Relaxed structures: I-42d ZnGeP2(100) on Fm-3m KBr(100)

2 cells of ZnGeP2(100) on 5 of KBr(100), with [010] along [01-3]; the film is strained by −3.1% and −4.8% in the plane and +3.7% along its normal. The learned potential PET-MAD placed the film on the substrate, for up to three pairs of terminations. DFT then relaxed up to 6 Å on each side of the interface, with the rest of the substrate held and the rest of the film rigid, and the same atoms of each slab alone.

The interface (30 Br, 36 Ge, 30 K, 72 P and 36 Zn atoms), relaxed in r2SCAN+rVV10:
204
Lattice="4.6282 9.2563 0 -9.2563 4.6282 0 0 0 60.48" pbc="T T F"
K -2.313 2.314 7.889
Br -4.628 4.626 7.872
Br 0 4.626 7.872
K -6.941 6.942 7.889
K -2.313 6.942 7.889
K 2.315 6.942 7.889
Br -4.628 9.254 7.872
Br 0 9.254 7.872
Br 4.628 9.254 7.872
K -2.313 11.57 7.889
K -9.245 4.636 11.143
K -4.617 4.636 11.143
K 0.012 4.636 11.143
K -4.617 9.264 11.143
K 0.012 9.264 11.143
Br -2.319 2.313 11.153
Br -6.947 6.941 11.153
Br -2.319 6.941 11.153
Br 2.31 6.941 11.153
Br -2.319 11.569 11.153
Br 0 0 14.423
K -2.314 2.314 14.423
Br -4.628 4.628 14.423
Br 0 4.628 14.423
K -6.942 6.942 14.423
K -2.314 6.942 14.423
K 2.314 6.942 14.423
Br -4.628 9.256 14.423
Br 0 9.256 14.423
K -2.314 11.57 14.423
K 0 0 17.696
Br -2.314 2.314 17.696
K -4.628 4.628 17.696
K 0 4.628 17.696
Br -6.942 6.942 17.696
Br -2.314 6.942 17.696
Br 2.314 6.942 17.696
K -4.628 9.256 17.696
K 0 9.256 17.696
Br -2.314 11.57 17.696
K -2.303 2.332 20.928
Br -4.67 4.622 20.918
K -2.319 6.941 20.857
Br -9.235 4.626 21.004
Br 0.036 4.64 20.975
Br -4.661 9.268 21
Br 0.008 9.264 20.986
K -2.322 11.545 21.025
K -6.947 6.95 21.066
K 2.314 6.967 21.06
Br -2.412 6.9 23.947
Br -2.235 2.332 24.101
K -4.641 4.603 24.131
K -0.008 0.024 24.269
K -0.042 4.686 24.259
K -4.603 9.23 24.278
K -0.025 9.252 24.282
Br -2.355 11.576 24.39
Br 2.341 6.949 24.512
Br -6.965 6.963 24.642
P -4.195 3.51 27.206
P -1.842 8.163 27.182
P -1.127 6.021 27.3
P 1.134 10.628 27.303
Ge -1.474 1.588 28.624
Ge -2.744 4.742 28.64
Ge 0.84 6.228 28.669
Ge -0.442 9.371 28.693
Zn 0.902 2.308 28.826
Zn -5.885 3.676 28.759
Zn -3.53 8.317 28.756
Zn 3.194 6.931 28.864
P -7.005 5.351 29.914
P -4.683 9.976 29.916
P 1.048 4.295 29.962
P -3.561 6.423 30.001
P 3.363 8.934 29.958
P -1.26 11.058 30.03
P -2.259 3.1 30.156
P 0.048 7.73 30.202
Ge -8.732 4.71 31.346
Ge -6.415 9.327 31.344
Zn -4.101 2.463 31.384
Ge -5.292 5.93 31.398
Zn -1.802 7.083 31.395
Ge -2.987 10.559 31.417
Zn -0.55 3.668 31.533
Zn 1.776 8.303 31.545
P -0.004 1.827 32.81
P -4.699 4.194 32.811
P 2.315 6.448 32.809
P -5.831 7.659 32.775
P -2.39 8.821 32.819
P -3.524 12.298 32.781
P -1.207 5.394 32.882
P 1.108 10.029 32.882
Ge -1.772 1.305 34.228
Zn -6.422 3.629 34.233
Ge -2.948 4.784 34.228
Ge 0.542 5.933 34.228
Zn -7.549 7.089 34.228
Zn -4.108 8.258 34.233
Ge -0.634 9.412 34.228
Zn -5.235 11.717 34.228
P -2.355 3.044 35.598
P 1.112 4.203 35.637
P -3.514 6.511 35.639
P -0.041 7.672 35.598
P 3.426 8.831 35.637
P -1.2 11.139 35.639
P -6.989 5.359 35.677
P -4.675 9.987 35.677
Zn -4.078 2.461 37.045
Zn -0.637 3.629 37.05
Ge -8.733 4.784 37.045
Ge -5.243 5.933 37.045
Zn -1.764 7.089 37.045
Zn 1.677 8.258 37.05
Ge -6.419 9.412 37.045
Ge -2.929 10.561 37.045
P -5.826 7.672 38.415
P -3.512 12.301 38.415
P -0.043 1.883 38.456
P -4.674 4.203 38.454
P -1.204 5.359 38.494
P 2.271 6.511 38.456
P -2.36 8.831 38.454
P 1.111 9.987 38.494
Ge -1.772 1.305 39.862
Zn -6.422 3.629 39.867
Ge -2.948 4.784 39.862
Ge 0.542 5.933 39.862
Zn -7.549 7.089 39.862
Zn -4.108 8.258 39.867
Ge -0.634 9.412 39.862
Zn -5.235 11.717 39.862
P -2.355 3.044 41.232
P -0.041 7.672 41.232
P 1.112 4.203 41.271
P -6.989 5.359 41.311
P -3.514 6.511 41.273
P 3.426 8.831 41.271
P -4.675 9.987 41.311
P -1.2 11.139 41.273
Zn -4.078 2.461 42.679
Zn -0.637 3.629 42.684
Ge -8.733 4.784 42.679
Ge -5.243 5.933 42.679
Zn -1.764 7.089 42.679
Zn 1.677 8.258 42.684
Ge -6.419 9.412 42.679
Ge -2.929 10.561 42.679
P -5.826 7.672 44.049
P -3.512 12.301 44.049
P -0.043 1.883 44.09
P -4.674 4.203 44.088
P -1.204 5.359 44.128
P 2.271 6.511 44.09
P -2.36 8.831 44.088
P 1.111 9.987 44.128
Ge -1.772 1.305 45.495
Zn -6.422 3.629 45.501
Ge -2.948 4.784 45.496
Ge 0.542 5.933 45.495
Zn -7.549 7.089 45.496
Zn -4.108 8.258 45.501
Ge -0.634 9.412 45.496
Zn -5.235 11.717 45.496
P -2.391 3.024 46.846
P -0.077 7.652 46.846
P 1.179 4.205 46.909
P -6.98 5.369 46.946
P -3.526 6.537 46.905
P 3.493 8.833 46.909
P -4.666 9.997 46.946
P -1.212 11.165 46.905
Zn -0.624 3.551 48.2
Zn 1.69 8.179 48.2
Zn -4.11 2.497 48.345
Ge -5.261 5.971 48.321
Zn -1.796 7.125 48.345
Ge -2.947 10.599 48.321
Ge -8.674 4.825 48.37
Ge -6.36 9.453 48.37
P -1.209 5.258 49.565
P 1.105 9.886 49.565
P -4.63 4.308 49.742
P -2.316 8.936 49.742
P -0.175 1.866 49.752
P 2.139 6.494 49.752
P -5.816 7.693 49.795
P -3.502 12.321 49.795
Zn 1.333 3.205 50.829
Zn 3.647 7.833 50.829
Zn -6.12 3.16 51.014
Zn -3.806 7.789 51.014
Ge -2.783 4.646 51.117
Ge 0.474 5.515 51.096
Ge -0.469 9.274 51.117
Ge 2.788 10.143 51.096
P -2.852 2.591 52.491
P -0.538 7.22 52.491
P -2.683 6.524 52.587
P -0.369 11.153 52.587

The strained slab of I-42d ZnGeP2(100) alone (36 Ge, 72 P and 36 Zn atoms), relaxed in r2SCAN+rVV10:
144
Lattice="4.6282 9.2563 0 -9.2563 4.6282 0 0 0 40.32" pbc="T T F"
P -4.182 3.516 7.447
P -1.868 8.145 7.447
P -1.148 6.014 7.56
P 1.167 10.642 7.561
Ge -1.482 1.591 8.94
Ge -2.752 4.738 8.922
Ge 0.832 6.219 8.94
Ge -0.438 9.367 8.922
Zn -5.845 3.679 9.045
Zn -3.531 8.307 9.045
Zn 0.877 2.298 9.206
Zn 3.191 6.926 9.206
P -6.995 5.335 10.22
P -4.681 9.963 10.22
P 1.047 4.309 10.271
P -3.562 6.416 10.294
P 3.361 8.937 10.271
P -1.248 11.044 10.294
P -2.272 3.109 10.457
P 0.043 7.737 10.457
Zn -4.11 2.455 11.676
Ge -8.728 4.7 11.652
Ge -5.286 5.926 11.699
Zn -1.796 7.084 11.676
Ge -6.414 9.329 11.652
Ge -2.972 10.554 11.699
Zn -0.558 3.67 11.832
Zn 1.756 8.298 11.832
P -0.001 1.826 13.106
P -4.697 4.188 13.11
P 2.313 6.454 13.106
P -5.83 7.656 13.076
P -2.383 8.816 13.11
P -3.515 12.284 13.076
P -1.207 5.398 13.179
P 1.107 10.026 13.179
Ge -1.769 1.3 14.525
Zn -6.419 3.625 14.53
Ge -2.945 4.779 14.526
Ge 0.545 5.928 14.525
Zn -7.545 7.084 14.525
Zn -4.105 8.253 14.53
Ge -0.631 9.407 14.526
Zn -5.231 11.712 14.525
P -2.352 3.04 15.896
P 1.115 4.198 15.935
P -3.511 6.507 15.936
P -0.038 7.668 15.896
P 3.429 8.826 15.935
P -1.197 11.135 15.936
P -6.986 5.354 15.974
P -4.671 9.982 15.974
Zn -4.074 2.456 17.342
Zn -0.634 3.625 17.347
Ge -8.73 4.779 17.343
Ge -5.24 5.928 17.342
Zn -1.76 7.084 17.342
Zn 1.68 8.253 17.347
Ge -6.416 9.407 17.343
Ge -2.926 10.557 17.342
P -5.823 7.668 18.713
P -3.509 12.296 18.713
P -0.04 1.879 18.753
P -4.67 4.198 18.752
P -1.2 5.354 18.791
P 2.274 6.507 18.753
P -2.356 8.827 18.752
P 1.114 9.982 18.791
Ge -1.769 1.3 20.159
Zn -6.419 3.625 20.164
Ge -2.945 4.779 20.16
Ge 0.545 5.928 20.159
Zn -7.545 7.084 20.159
Zn -4.105 8.253 20.164
Ge -0.631 9.407 20.16
Zn -5.231 11.712 20.159
P -2.352 3.04 21.529
P -0.038 7.668 21.529
P 1.115 4.198 21.569
P -6.986 5.354 21.608
P -3.511 6.507 21.57
P 3.429 8.826 21.569
P -4.671 9.982 21.608
P -1.197 11.135 21.57
Zn -4.074 2.456 22.976
Zn -0.634 3.625 22.981
Ge -8.73 4.779 22.977
Ge -5.24 5.928 22.976
Zn -1.76 7.084 22.976
Zn 1.68 8.253 22.981
Ge -6.416 9.407 22.977
Ge -2.926 10.557 22.976
P -5.823 7.668 24.346
P -3.509 12.296 24.346
P -0.04 1.879 24.387
P -4.67 4.198 24.386
P -1.2 5.354 24.425
P 2.274 6.507 24.387
P -2.356 8.827 24.386
P 1.114 9.982 24.425
Ge -1.769 1.3 25.793
Zn -6.419 3.625 25.798
Ge -2.945 4.779 25.794
Ge 0.545 5.928 25.793
Zn -7.545 7.084 25.793
Zn -4.105 8.253 25.798
Ge -0.631 9.407 25.794
Zn -5.231 11.712 25.793
P -2.388 3.019 27.143
P -0.074 7.648 27.143
P 1.183 4.201 27.206
P -6.977 5.365 27.243
P -3.523 6.532 27.203
P 3.497 8.829 27.206
P -4.663 9.993 27.243
P -1.208 11.16 27.203
Zn -0.621 3.546 28.498
Zn 1.693 8.175 28.498
Zn -4.106 2.493 28.642
Ge -5.258 5.966 28.619
Zn -1.792 7.121 28.642
Ge -2.944 10.594 28.619
Ge -8.671 4.82 28.668
Ge -6.356 9.448 28.668
P -1.206 5.253 29.862
P 1.108 9.882 29.862
P -0.172 1.861 30.049
P -4.627 4.303 30.04
P 2.142 6.49 30.049
P -2.313 8.931 30.04
P -5.813 7.689 30.092
P -3.499 12.317 30.092
Zn 1.336 3.2 31.126
Zn 3.65 7.828 31.126
Zn -6.117 3.156 31.312
Zn -3.803 7.784 31.312
Ge -2.78 4.642 31.414
Ge 0.477 5.51 31.393
Ge -0.466 9.27 31.414
Ge 2.791 10.138 31.393
P -2.849 2.587 32.788
P -0.535 7.215 32.788
P -2.68 6.52 32.885
P -0.366 11.148 32.885

The interface (30 Br, 36 Ge, 30 K, 72 P and 36 Zn atoms), relaxed in r2SCAN+rVV10:
204
Lattice="4.6282 9.2563 0 -9.2563 4.6282 0 0 0 60.48" pbc="T T F"
K -2.313 2.314 7.944
Br -4.628 4.626 7.928
Br 0 4.626 7.928
K -6.941 6.942 7.944
K -2.313 6.942 7.944
K 2.315 6.942 7.944
Br -4.628 9.254 7.928
Br 0 9.254 7.928
Br 4.628 9.254 7.928
K -2.313 11.57 7.944
Br -2.319 2.313 11.209
K -9.245 4.636 11.198
K -4.617 4.636 11.198
K 0.012 4.636 11.198
Br -6.947 6.941 11.209
Br -2.319 6.941 11.209
Br 2.31 6.941 11.209
K -4.617 9.264 11.198
K 0.012 9.264 11.198
Br -2.319 11.569 11.209
Br 0 0 14.479
K -2.314 2.314 14.479
Br -4.628 4.628 14.479
Br 0 4.628 14.479
K -6.942 6.942 14.479
K -2.314 6.942 14.479
K 2.314 6.942 14.479
Br -4.628 9.256 14.479
Br 0 9.256 14.479
K -2.314 11.57 14.479
K 0 0 17.752
Br -2.314 2.314 17.752
K -4.628 4.628 17.752
K 0 4.628 17.752
Br -6.942 6.942 17.752
Br -2.314 6.942 17.752
Br 2.314 6.942 17.752
K -4.628 9.256 17.752
K 0 9.256 17.752
Br -2.314 11.57 17.752
Br -4.609 4.609 20.829
K -7 6.953 21.023
K -2.316 7.002 21.014
Br 0.043 9.301 21.036
K -2.371 11.563 20.988
K -2.26 2.325 21.081
Br -0.026 4.669 21.132
K 2.297 6.943 21.124
Br 4.583 9.245 21.144
Br -4.682 9.265 21.097
K -4.709 4.732 23.864
Br -2.286 11.615 24.148
Br -2.306 6.94 24.206
Br -6.98 6.985 24.2
K -0.019 9.326 24.292
K 0.003 4.619 24.647
K -4.727 9.26 24.559
Br -2.243 2.26 24.75
K -9.096 4.586 24.777
Br 2.187 7.05 24.879
Ge -2.103 9.296 26.823
Ge -4.319 4.806 26.947
Zn -1.581 2.097 27.345
Zn 1.198 6.812 27.392
P 1.598 4.669 27.971
P 3.936 9.375 28.009
P -6.172 5.346 28.244
P 0.324 8.762 28.23
P -3.867 9.951 28.186
P -5.508 3.23 28.337
P -2.076 4.125 28.29
P -3.193 7.822 28.346
Ge -0.078 4.504 29.545
Zn -8.315 5.521 29.515
Zn -6.018 10.099 29.484
Ge 2.251 9.126 29.564
Zn -4.861 6.627 29.722
Ge -1.283 7.938 29.727
Zn -2.553 11.271 29.66
Ge -3.651 3.287 29.789
P 0.468 2.695 30.93
P 2.8 7.296 30.916
P -2.966 1.521 31.042
P -7.68 3.839 31.044
P -0.651 6.171 31.011
P -5.362 8.468 31.053
P -1.791 9.663 31.135
P -4.102 5.024 31.186
Zn -1.221 2.128 32.431
Ge -5.913 4.407 32.443
Zn 1.095 6.754 32.421
Ge -7.1 7.881 32.426
Ge -3.586 9.039 32.434
Ge -4.781 12.506 32.423
Zn -2.321 5.596 32.494
Zn -0.033 10.214 32.492
P -0.694 0.361 33.847
P -5.324 2.68 33.846
P 1.62 4.989 33.847
P -6.476 6.15 33.806
P -3.01 7.309 33.846
P -4.162 10.778 33.806
P -1.854 3.836 33.885
P 0.46 8.464 33.885
Ge -3.599 3.261 35.254
Ge -0.109 4.41 35.253
Zn -8.199 5.566 35.253
Zn -4.759 6.735 35.258
Ge -1.285 7.889 35.254
Ge 2.206 9.039 35.253
Zn -5.885 10.194 35.253
Zn -2.445 11.363 35.258
P -3.005 1.522 36.623
P -0.691 6.15 36.623
P 0.461 2.68 36.663
P -7.639 3.836 36.702
P -4.165 4.989 36.664
P 2.775 7.309 36.663
P -5.325 8.464 36.702
P -1.851 9.617 36.664
Zn -1.288 2.107 38.075
Ge -5.894 4.41 38.07
Zn -2.414 5.566 38.07
Zn 1.026 6.735 38.075
Ge -7.07 7.889 38.071
Ge -3.58 9.039 38.07
Zn -0.1 10.194 38.07
Ge -4.756 12.517 38.071
P -6.476 6.15 39.44
P -4.162 10.778 39.44
P -0.694 0.361 39.481
P -5.324 2.68 39.48
P -1.854 3.836 39.519
P 1.62 4.989 39.481
P -3.01 7.309 39.48
P 0.46 8.464 39.519
Ge -3.599 3.261 40.888
Ge -0.109 4.41 40.887
Zn -8.199 5.566 40.887
Zn -4.759 6.735 40.892
Ge -1.285 7.889 40.888
Ge 2.206 9.039 40.887
Zn -5.885 10.194 40.887
Zn -2.445 11.363 40.892
P -3.005 1.522 42.257
P 0.461 2.68 42.297
P -7.639 3.836 42.336
P -4.165 4.989 42.298
P -0.691 6.15 42.257
P 2.775 7.309 42.297
P -5.325 8.464 42.336
P -1.851 9.617 42.298
Zn -1.288 2.107 43.709
Ge -5.894 4.41 43.704
Zn -2.414 5.566 43.704
Zn 1.026 6.735 43.709
Ge -7.07 7.889 43.705
Ge -3.58 9.039 43.704
Zn -0.1 10.194 43.704
Ge -4.756 12.517 43.705
P -0.694 0.361 45.115
P -5.324 2.68 45.113
P 1.62 4.989 45.115
P -6.476 6.15 45.074
P -3.01 7.309 45.113
P -4.162 10.778 45.074
P -1.854 3.836 45.153
P 0.46 8.464 45.153
Ge -3.589 3.247 46.525
Ge -0.1 4.372 46.534
Zn -8.212 5.599 46.546
Zn -4.779 6.813 46.492
Ge -1.275 7.875 46.525
Ge 2.215 9 46.534
Zn -5.898 10.227 46.546
Zn -2.465 11.441 46.492
P -4.156 5.058 47.819
P -1.842 9.687 47.819
P -0.682 6.111 47.887
P 1.632 10.739 47.887
P 0.44 2.674 48.012
P -7.628 3.868 47.974
P 2.754 7.302 48.012
P -5.314 8.496 47.974
Ge -5.83 4.484 49.265
Zn -2.442 5.486 49.313
Ge -3.516 9.112 49.265
Zn -0.128 10.115 49.313
Zn -1.305 1.953 49.449
Zn 1.009 6.581 49.449
Ge -7.043 7.943 49.402
Ge -4.729 12.571 49.402
P -4.758 2.858 50.59
P -2.444 7.487 50.59
P -2.64 3.588 50.684
P -0.326 8.216 50.684
P -6.11 6.247 50.768
P -3.796 10.875 50.768
P 1.322 4.793 50.944
P 3.636 9.421 50.944
Zn -8.197 5.557 51.183
Zn -5.883 10.185 51.183
Ge -3.939 3.89 52.539
Ge -1.625 8.518 52.539

The strained slab of I-42d ZnGeP2(100) alone (36 Ge, 72 P and 36 Zn atoms), relaxed in r2SCAN+rVV10:
144
Lattice="4.6282 9.2563 0 -9.2563 4.6282 0 0 0 40.32" pbc="T T F"
Ge -4.814 4.642 7.239
Ge -2.517 9.268 7.233
Zn -1.275 2.088 8.404
Zn 1.041 6.717 8.404
P 1.666 4.618 8.681
P 3.982 9.247 8.681
P -1.978 4.165 8.875
P -6.187 5.349 8.925
P 0.339 8.794 8.874
P -3.875 9.976 8.927
P -5.511 3.242 9.035
P -3.197 7.87 9.037
Ge -0.056 4.477 10.228
Zn -8.317 5.477 10.201
Ge 2.259 9.104 10.228
Zn -6.005 10.104 10.202
Zn -4.818 6.665 10.335
Zn -2.503 11.295 10.334
Ge -3.573 3.339 10.367
Ge -1.257 7.969 10.365
P 0.481 2.673 11.615
P 2.795 7.3 11.615
P -2.965 1.552 11.659
P -7.663 3.831 11.736
P -0.651 6.182 11.658
P -5.35 8.458 11.736
P -4.094 5.036 11.799
P -1.781 9.665 11.798
Zn -1.235 2.123 13.092
Ge -5.887 4.414 13.103
Zn -2.321 5.601 13.143
Zn 1.079 6.751 13.092
Ge -7.09 7.88 13.098
Ge -3.574 9.042 13.103
Zn -0.007 10.229 13.143
Ge -4.776 12.508 13.098
P -0.681 0.365 14.513
P -5.311 2.685 14.511
P 1.633 4.994 14.513
P -6.463 6.155 14.472
P -2.997 7.313 14.511
P -4.149 10.783 14.472
P -1.841 3.841 14.551
P 0.473 8.469 14.551
Ge -3.586 3.266 15.919
Ge -0.095 4.415 15.918
Zn -8.186 5.571 15.919
Zn -4.746 6.74 15.924
Ge -1.272 7.894 15.919
Ge 2.219 9.043 15.918
Zn -5.872 10.199 15.919
Zn -2.432 11.368 15.924
P -2.992 1.526 17.289
P 0.474 2.685 17.328
P -4.152 4.994 17.33
P -0.678 6.155 17.289
P 2.788 7.313 17.328
P -1.838 9.622 17.33
P -7.626 3.841 17.368
P -5.312 8.469 17.368
Zn -1.275 2.112 18.741
Ge -5.881 4.415 18.735
Zn -2.401 5.571 18.736
Zn 1.04 6.74 18.741
Ge -7.057 7.894 18.736
Ge -3.567 9.043 18.735
Zn -0.087 10.199 18.736
Ge -4.743 12.522 18.736
P -0.681 0.365 20.147
P -5.311 2.685 20.145
P 1.633 4.994 20.147
P -6.463 6.155 20.106
P -2.997 7.313 20.145
P -4.149 10.783 20.106
P -1.841 3.841 20.185
P 0.473 8.469 20.185
Ge -3.586 3.266 21.553
Ge -0.095 4.415 21.552
Zn -8.186 5.571 21.552
Zn -4.746 6.74 21.557
Ge -1.272 7.894 21.553
Ge 2.219 9.043 21.552
Zn -5.872 10.199 21.552
Zn -2.432 11.368 21.557
P -2.992 1.526 22.923
P -0.678 6.155 22.923
P 0.474 2.685 22.962
P -7.626 3.841 23.002
P -4.152 4.994 22.963
P 2.788 7.313 22.962
P -5.312 8.469 23.002
P -1.838 9.622 22.963
Zn -1.275 2.112 24.374
Ge -5.881 4.415 24.369
Zn -2.401 5.571 24.369
Zn 1.04 6.74 24.374
Ge -7.057 7.894 24.37
Ge -3.567 9.043 24.369
Zn -0.087 10.199 24.369
Ge -4.743 12.522 24.37
P -6.463 6.155 25.74
P -4.149 10.783 25.74
P -0.681 0.365 25.78
P -5.311 2.685 25.779
P -1.841 3.841 25.818
P 1.633 4.994 25.78
P -2.997 7.313 25.779
P 0.473 8.469 25.818
Ge -3.576 3.252 27.191
Ge -0.087 4.377 27.199
Zn -8.199 5.604 27.211
Zn -4.766 6.818 27.157
Ge -1.262 7.88 27.191
Ge 2.228 9.005 27.199
Zn -5.885 10.232 27.211
Zn -2.452 11.446 27.157
P -4.143 5.063 28.485
P -1.829 9.691 28.485
P -7.615 3.873 28.64
P -0.669 6.116 28.553
P -5.301 8.501 28.64
P 1.645 10.744 28.553
P 0.453 2.678 28.678
P 2.767 7.307 28.678
Ge -5.817 4.489 29.93
Ge -3.503 9.117 29.93
Zn -2.429 5.491 29.979
Zn -0.115 10.119 29.979
Zn -1.292 1.957 30.114
Zn 1.022 6.586 30.114
Ge -7.03 7.948 30.068
Ge -4.715 12.576 30.068
P -4.745 2.863 31.256
P -2.627 3.592 31.349
P -2.431 7.491 31.256
P -0.313 8.221 31.349
P -6.097 6.252 31.434
P -3.783 10.88 31.434
P 1.335 4.798 31.61
P 3.649 9.426 31.61
Zn -8.184 5.561 31.848
Zn -5.87 10.19 31.848
Ge -3.926 3.895 33.205
Ge -1.612 8.523 33.205
